Relaxed surfaces of Sn4Te3S (R3m)

Miller indices refer to the conventional cell with roughly a = 8.7 Å, c = 10.9 Å. A slab's termination, or an adsorbate's site, needn't be the most stable one. Unless it was free, the lattice is the bulk crystal's, which may come from another functional.

A (10-11) slab (2 S, 8 Sn and 6 Te atoms), relaxed in r2SCAN+rVV10 with the first 8 atoms held:
16
Lattice="6.311 0 0 -0.1943 6.308 0 0 0 23.7345" pbc="T T F"
Sn 6.264 0.046 10.02
Te 3.103 0.055 10.289
Sn 3.033 3.178 10.264
Te 6.157 3.205 10.289
Sn 3.275 0.148 13.445
Sn 6.069 3.03 13.445
Te 2.909 3.299 13.447
S 5.93 0.37 13.66
Te 3.026 3.185 7.238
Sn -0.042 2.84 7.34
Sn 3.277 6.262 7.34
S 6.128 0.178 7.456
Sn 6.173 0.134 16.265
Te 2.888 0.198 16.435
Sn 2.987 3.223 16.398
Te 6.008 3.415 16.435

A (21-34) slab (6 S, 24 Sn and 18 Te atoms), relaxed in r2SCAN+rVV10 with the first 21 atoms held:
48
Lattice="6.311 0 0 -0.3886 19.768 0 0 0 28.3598" pbc="T T F"
S 5.735 12.073 11.438
Sn 6.069 5.116 11.909
Sn 5.875 14.663 12.083
Te 2.909 5.039 12.167
Te 2.714 14.917 12.17
Sn 2.839 8.007 13.139
Te 5.963 8.024 13.172
Sn 2.886 17.91 13.176
S 5.541 18.051 13.45
Sn 5.875 11.094 13.921
Sn 6.069 0.873 14.095
Te 2.909 1.128 14.182
Te 2.714 11.017 14.179
Sn 3.081 4.12 15.188
Sn 2.645 13.985 15.151
Te 5.768 14.002 15.184
S 5.735 4.262 15.462
Sn 5.681 17.073 15.933
Sn 5.875 6.852 16.107
Te 2.714 7.106 16.194
Te 2.52 16.996 16.191
Sn 3.49 0.05 7.29
S 6.104 0.158 7.568
Te 2.993 2.862 8.001
Sn -0.011 2.702 8.09
Sn 3.271 6.059 9.393
S 5.917 6.124 9.543
Te 2.583 18.8 10
Sn 5.91 18.976 9.991
Te 2.819 8.903 10.178
Sn 6.119 8.678 10.272
Sn 3.034 1.99 10.917
Te 6.145 2.047 10.981
Sn 3.089 11.99 11.388
Sn 2.97 0.197 16.968
Te 6.016 0.265 17.008
Sn 2.943 10.185 17.417
S 5.619 10.288 17.502
Sn 5.961 3.342 17.908
Te 2.711 3.194 18.061
Te 2.572 13.124 18.236
Sn 5.807 12.805 18.339
Sn 2.857 6.094 18.957
Te 5.847 6.222 19.048
Sn 5.833 9.351 19.978
Te 2.592 9.187 20.228
Sn 2.759 12.032 20.975
Te 5.717 12.122 21.188

A (11-20) slab (3 S, 12 Sn and 9 Te atoms), relaxed in r2SCAN+rVV10:
24
Lattice="6.311 0 0 0.3886 9.0531 0 0 0 27.4534" pbc="T T F"
Te 3.504 6.631 7.116
Sn 6.456 6.593 7.524
Sn 3.381 8.688 9.217
Te 6.674 8.983 9.241
Sn 2.995 4.614 9.282
S 0.373 4.912 9.527
Te 3.481 6.633 11.417
Sn 6.55 6.735 11.415
Te 3.294 2.102 11.551
Sn 6.313 2.076 11.723
Sn 2.835 0.074 13.727
S 0.2 0.331 13.727
Sn 3.23 4.207 13.727
Te 0.202 4.456 13.727
Sn 6.313 2.076 15.731
Te 3.294 2.102 15.902
Te 3.481 6.633 16.037
Sn 6.55 6.735 16.039
S 0.373 4.912 17.926
Sn 2.995 4.614 18.171
Sn 3.381 8.688 18.236
Te 6.674 8.983 18.212
Sn 6.456 6.593 19.929
Te 3.504 6.631 20.337

A (12-35) slab (6 S, 24 Sn and 18 Te atoms), relaxed in r2SCAN+rVV10 with the first 24 atoms held:
48
Lattice="6.311 0 0 -0.1943 22.428 0 0 0 27.5757" pbc="T T F"
Sn 6.069 12.263 11.344
Sn 3.033 0.894 11.533
Te 6.157 0.901 11.569
Te 2.909 12.119 11.572
Sn 6.069 7.588 12.307
Te 2.909 7.81 12.46
Sn 3.081 19.027 12.46
S 5.735 19.09 12.762
Sn 6.069 3.657 13.117
Te 2.909 3.513 13.345
Sn 2.839 14.716 13.306
Te 5.963 14.724 13.342
Sn 5.875 21.41 14.08
Sn 3.081 10.422 14.233
Te 2.714 21.632 14.233
S 5.735 10.484 14.536
Sn 5.875 17.479 14.891
Sn 2.839 6.11 15.08
Te 5.963 6.118 15.116
Te 2.714 17.336 15.118
Sn 5.875 12.805 15.854
Sn 3.081 1.816 16.007
Te 2.714 13.026 16.006
S 5.735 1.878 16.309
Sn 3.506 0.064 7.413
S 6.12 0.1 7.71
Te 2.998 2.547 8.895
Sn 0.011 2.374 8.954
Sn 3.303 13.849 9.219
S 5.919 13.976 9.422
Te 2.793 20.743 9.709
Sn 6.118 20.915 9.744
Te 2.811 16.385 10.613
Sn 6.104 16.226 10.762
Sn 3.264 5.239 10.937
S 5.899 5.246 11.061
Sn 5.921 9.03 16.745
Te 5.825 19.95 16.726
Sn 2.815 19.954 16.671
Te 2.7 8.743 16.822
Te 2.698 4.384 17.731
Sn 5.924 4.093 17.764
Sn 2.876 11.273 18.332
Sn 5.934 0.326 18.451
Te 5.84 11.421 18.509
Te 2.704 0.123 18.553
Sn 2.876 2.631 20.082
Te 5.839 2.656 20.336
